Relaxed structures: F-43m InP(110) on P63/mmc K3Bi(10-10)

5 cells of InP(110) on 2 of K3Bi(10-10), with [001] along [1-210]; the film is strained by +4.3% and +4.1% in the plane and −2.5% along its normal. The learned potential PET-MAD placed the film on the substrate, for up to three pairs of terminations. DFT then relaxed up to 6 Å on each side of the interface, with the rest of the substrate held and the rest of the film rigid, and the same atoms of each slab alone.

The interface (20 Bi, 55 In, 60 K and 55 P atoms), relaxed in r2SCAN+rVV10:
190
Lattice="6.1286 0 0 0 21.7129 0 0 0 61.44" pbc="T T F"
K 3.069 8.148 6.595
K 3.069 19.004 6.595
K 6.126 0.832 8.327
K 6.127 4.596 8.328
K 6.126 11.689 8.327
K 6.127 15.452 8.328
Bi 0.003 8.142 8.458
Bi 0.003 18.998 8.458
Bi 3.064 2.713 9.954
Bi 3.064 13.57 9.954
K 3.059 6.325 10.157
K 3.061 9.955 10.162
K 3.059 17.181 10.157
K 3.061 20.812 10.162
K 6.127 2.713 11.827
K 6.127 13.569 11.827
K 6.126 8.135 11.961
K 6.126 18.992 11.961
K 3.064 0.899 13.657
K 3.064 4.529 13.657
Bi 3.064 8.142 13.657
K 3.064 11.756 13.657
K 3.064 15.385 13.657
Bi 3.064 18.999 13.657
Bi 0 2.714 15.426
K 0 6.327 15.426
K 0 9.957 15.426
Bi 0 13.571 15.426
K 0 17.184 15.426
K 0 20.814 15.426
K 3.064 2.714 17.195
K 3.064 8.142 17.195
K 3.064 13.571 17.195
K 3.064 18.999 17.195
K 0 0.899 18.964
K 0 4.529 18.964
Bi 0 8.142 18.964
K 0 11.756 18.964
K 0 15.385 18.964
Bi 0 18.999 18.964
Bi 3.064 2.714 20.733
K 3.064 6.327 20.733
K 3.064 9.957 20.733
Bi 3.064 13.571 20.733
K 3.064 17.184 20.733
K 3.064 20.814 20.733
K 0 2.714 22.503
K 0 8.142 22.503
K 0 13.571 22.503
K 0 18.999 22.503
K 3.064 0.899 24.272
K 3.064 4.529 24.272
Bi 3.064 8.142 24.272
K 3.064 11.756 24.272
K 3.064 15.385 24.272
Bi 3.064 18.999 24.272
Bi 0 2.714 26.041
K 0 6.327 26.041
K 0 9.957 26.041
Bi 0 13.571 26.041
K 0 17.184 26.041
K 0 20.814 26.041
K 3.082 2.59 27.822
K 3.06 8.127 27.773
K 3.057 13.634 27.812
K 3.043 18.996 27.895
K 0.095 4.631 29.335
K 0.059 11.645 29.357
Bi 6.117 8.138 29.51
Bi 6.081 19.021 29.618
K 5.942 15.458 29.801
K 6.067 0.857 29.954
Bi 3.36 3.002 31.259
K 3.045 6.467 31.31
K 3.001 9.833 31.315
Bi 3.341 13.298 31.252
K 2.726 20.855 31.595
K 2.476 17.05 31.652
K 0.17 3.806 32.904
K 0.166 12.577 32.907
In 3.195 3.621 34.245
In 3.192 12.716 34.246
P 1.707 1.452 34.345
P 1.893 6.003 34.316
P 1.882 10.35 34.319
P 1.828 19.03 34.348
P 1.724 14.899 34.361
In 3.017 8.178 34.977
In 2.99 16.909 35.132
In 2.974 21.164 35.124
P 4.923 3.801 36.279
P 4.923 12.552 36.279
In 0.309 1.683 36.45
In 0.332 5.952 36.357
In 0.329 10.4 36.363
In 0.274 19.035 36.434
P 5.035 8.176 36.482
In 0.311 14.668 36.455
P 5.005 16.861 36.582
P 4.996 21.206 36.572
In 3.409 3.852 38.418
In 3.409 12.504 38.419
P 1.899 1.689 38.491
P 1.882 5.993 38.453
In 3.365 8.177 38.498
P 1.883 10.362 38.455
P 1.901 14.666 38.494
P 1.873 19.036 38.484
In 3.328 16.859 38.567
In 3.329 21.212 38.565
In 0.314 1.664 40.511
P 4.967 3.835 40.51
In 0.314 6.007 40.511
P 4.967 8.178 40.51
In 0.314 10.349 40.511
P 4.967 12.52 40.51
In 0.314 14.692 40.511
P 4.967 16.863 40.51
In 0.314 19.034 40.511
P 4.967 21.205 40.51
P 1.903 1.664 42.538
In 3.379 3.835 42.54
P 1.903 6.006 42.538
In 3.379 8.178 42.54
P 1.903 10.349 42.538
In 3.379 12.521 42.54
P 1.903 14.691 42.538
In 3.379 16.863 42.54
P 1.903 19.034 42.538
In 3.379 21.206 42.54
In 0.314 1.664 44.568
P 4.967 3.835 44.567
In 0.314 6.007 44.568
P 4.967 8.178 44.567
In 0.314 10.349 44.568
P 4.967 12.52 44.567
In 0.314 14.692 44.568
P 4.967 16.863 44.567
In 0.314 19.034 44.568
P 4.967 21.205 44.567
P 1.903 1.664 46.595
In 3.379 3.835 46.596
P 1.903 6.006 46.595
In 3.379 8.178 46.596
P 1.903 10.349 46.595
In 3.379 12.521 46.596
P 1.903 14.691 46.595
In 3.379 16.863 46.596
P 1.903 19.034 46.595
In 3.379 21.206 46.596
In 0.314 1.664 48.624
P 4.967 3.835 48.623
In 0.314 6.007 48.624
P 4.967 8.178 48.623
In 0.314 10.349 48.624
P 4.967 12.52 48.623
In 0.314 14.692 48.624
P 4.967 16.863 48.623
In 0.314 19.034 48.624
P 4.967 21.205 48.623
In 3.363 3.84 50.618
In 3.363 8.183 50.618
In 3.363 12.525 50.618
In 3.363 16.868 50.618
In 3.363 21.21 50.618
P 1.874 1.668 50.669
P 1.874 6.011 50.669
P 1.874 10.353 50.669
P 1.874 14.696 50.669
P 1.874 19.038 50.669
In 0.294 1.668 52.744
P 4.969 3.839 52.68
In 0.294 6.011 52.744
P 4.969 8.182 52.68
In 0.294 10.354 52.744
P 4.969 12.524 52.68
In 0.294 14.696 52.744
P 4.969 16.867 52.68
In 0.294 19.039 52.744
P 4.969 21.209 52.68
In 2.962 3.841 54.234
In 2.962 8.184 54.234
In 2.962 12.526 54.234
In 2.962 16.869 54.234
In 2.962 21.212 54.234
P 1.766 1.667 54.858
P 1.766 6.01 54.858
P 1.766 10.353 54.858
P 1.766 14.695 54.858
P 1.766 19.038 54.858

The strained slab of F-43m InP(110) alone (55 In and 55 P atoms), relaxed in r2SCAN+rVV10:
110
Lattice="6.1286 0 0 0 21.7129 0 0 0 33.6" pbc="T T F"
P 1.75 1.667 6.496
P 1.75 6.01 6.496
P 1.749 10.353 6.495
P 1.749 14.695 6.495
P 1.749 19.038 6.496
In 2.939 3.839 7.131
In 2.939 8.181 7.131
In 2.939 12.524 7.131
In 2.939 16.866 7.131
In 2.939 21.209 7.131
In 0.289 1.667 8.611
In 0.289 6.01 8.611
In 0.289 10.352 8.611
In 0.289 14.695 8.611
In 0.289 19.037 8.611
P 4.956 3.838 8.684
P 4.956 8.181 8.683
P 4.956 12.524 8.683
P 4.956 16.866 8.683
P 4.956 21.209 8.684
P 1.863 1.667 10.697
In 3.351 3.838 10.739
P 1.863 6.01 10.697
In 3.351 8.181 10.738
P 1.862 10.352 10.698
In 3.351 12.523 10.738
P 1.862 14.695 10.698
In 3.351 16.866 10.738
P 1.863 19.037 10.697
In 3.351 21.208 10.739
In 0.301 1.665 12.744
P 4.954 3.836 12.743
In 0.301 6.008 12.744
P 4.954 8.179 12.743
In 0.301 10.35 12.744
P 4.954 12.521 12.743
In 0.301 14.693 12.744
P 4.954 16.864 12.743
In 0.301 19.035 12.744
P 4.954 21.206 12.743
P 1.889 1.665 14.771
In 3.365 3.836 14.772
P 1.889 6.007 14.771
In 3.365 8.179 14.772
P 1.889 10.35 14.771
In 3.365 12.522 14.772
P 1.889 14.692 14.771
In 3.365 16.864 14.772
P 1.889 19.035 14.771
In 3.365 21.207 14.772
In 0.301 1.665 16.801
P 4.954 3.836 16.799
In 0.301 6.008 16.801
P 4.954 8.179 16.799
In 0.301 10.35 16.801
P 4.954 12.521 16.799
In 0.301 14.693 16.801
P 4.954 16.864 16.799
In 0.301 19.035 16.801
P 4.954 21.206 16.799
P 1.889 1.665 18.828
In 3.365 3.836 18.829
P 1.889 6.007 18.828
In 3.365 8.179 18.829
P 1.889 10.35 18.828
In 3.365 12.522 18.829
P 1.889 14.692 18.828
In 3.365 16.864 18.829
P 1.889 19.035 18.828
In 3.365 21.207 18.829
In 0.301 1.665 20.857
P 4.954 3.836 20.856
In 0.301 6.008 20.857
P 4.954 8.179 20.856
In 0.301 10.35 20.857
P 4.954 12.521 20.856
In 0.301 14.693 20.857
P 4.954 16.864 20.856
In 0.301 19.035 20.857
P 4.954 21.206 20.856
P 1.861 1.669 22.902
In 3.349 3.841 22.851
P 1.861 6.012 22.902
In 3.349 8.184 22.851
P 1.861 10.354 22.902
In 3.349 12.526 22.851
P 1.861 14.697 22.902
In 3.349 16.869 22.851
P 1.861 19.04 22.902
In 3.349 21.212 22.851
P 4.955 3.84 24.913
P 4.955 8.183 24.913
P 4.955 12.525 24.913
P 4.955 16.868 24.913
P 4.955 21.21 24.913
In 0.281 1.67 24.977
In 0.281 6.012 24.977
In 0.281 10.355 24.977
In 0.281 14.697 24.977
In 0.281 19.04 24.977
In 2.949 3.842 26.467
In 2.949 8.185 26.467
In 2.949 12.528 26.467
In 2.949 16.87 26.467
In 2.949 21.213 26.467
P 1.753 1.669 27.091
P 1.753 6.011 27.091
P 1.753 10.354 27.091
P 1.753 14.696 27.091
P 1.753 19.039 27.091
